Relaxed surfaces of CaTa3ON5 (Cmcm)

Miller indices refer to the conventional cell with roughly a = 9.6 Å, b = 9.8 Å, c = 10.2 Å. A slab's termination, or an adsorbate's site, needn't be the most stable one. Unless it was free, the lattice is the bulk crystal's, which may come from another functional.

A (110) slab (8 Ca, 40 N, 8 O and 24 Ta atoms), relaxed in r2SCAN:
80
Lattice="6.8869 0 0 0 10.4089 0 0 0 27.9602" pbc="T T F"
N 0.327 2.602 7.47
N 4.64 0.863 7.598
N 4.64 4.341 7.598
Ca 2.878 2.602 7.666
Ta 6.575 0.881 8.15
Ta 6.575 4.323 8.15
O 3.351 7.807 8.181
N 1.839 0.02 8.384
N 1.839 5.185 8.384
Ta 3.81 5.817 8.501
Ta 3.81 9.796 8.501
N 5.865 6.357 8.795
N 5.865 9.257 8.795
Ca 1.037 7.807 8.941
O 2.252 2.602 9.886
N 6.669 1.148 10.036
N 6.669 4.057 10.036
Ta 1.8 0.703 10.357
Ta 1.8 4.502 10.357
N 3.815 5.245 10.463
N 3.815 10.369 10.463
Ta 5.862 5.977 10.665
Ta 5.862 9.637 10.665
N 0.925 6.307 11.035
N 0.925 9.306 11.035
O 5.323 7.807 11.234
Ca 6.592 2.602 11.986
O 4.315 2.602 12.196
N 1.872 1.128 12.327
N 1.872 4.076 12.327
Ta 3.825 0.702 12.649
Ta 3.825 4.502 12.649
N 5.847 0.009 12.835
N 5.847 5.195 12.835
Ta 1.012 6.034 13.01
Ta 1.012 9.579 13.01
N 2.999 6.307 13.374
N 2.999 9.307 13.374
Ca 4.907 7.807 13.48
N 0.417 7.807 13.564
N 6.47 2.602 14.396
Ca 1.98 2.602 14.48
N 3.888 1.102 14.586
N 3.888 4.102 14.586
Ta 5.875 0.83 14.951
Ta 5.875 4.375 14.951
N 1.04 5.213 15.125
N 1.04 10.4 15.125
Ta 3.061 5.907 15.311
Ta 3.061 9.707 15.311
N 5.015 6.332 15.634
N 5.015 9.281 15.634
O 2.572 7.807 15.764
Ca 0.295 7.807 15.975
O 1.564 2.602 16.726
N 5.962 1.103 16.925
N 5.962 4.102 16.925
Ta 1.025 0.772 17.295
Ta 1.025 4.432 17.295
N 3.072 0.04 17.497
N 3.072 5.164 17.497
Ta 5.087 5.907 17.603
Ta 5.087 9.706 17.603
N 0.217 6.352 17.925
N 0.217 9.261 17.925
O 4.635 7.807 18.074
Ca 5.85 2.602 19.019
N 1.022 1.152 19.165
N 1.022 4.052 19.165
Ta 3.077 0.613 19.46
Ta 3.077 4.592 19.46
N 5.048 5.224 19.576
N 5.048 10.389 19.576
O 3.535 2.602 19.779
Ta 0.311 6.086 19.81
Ta 0.311 9.527 19.81
Ca 4.009 7.807 20.294
N 2.247 6.068 20.362
N 2.247 9.546 20.362
N 6.56 7.807 20.49
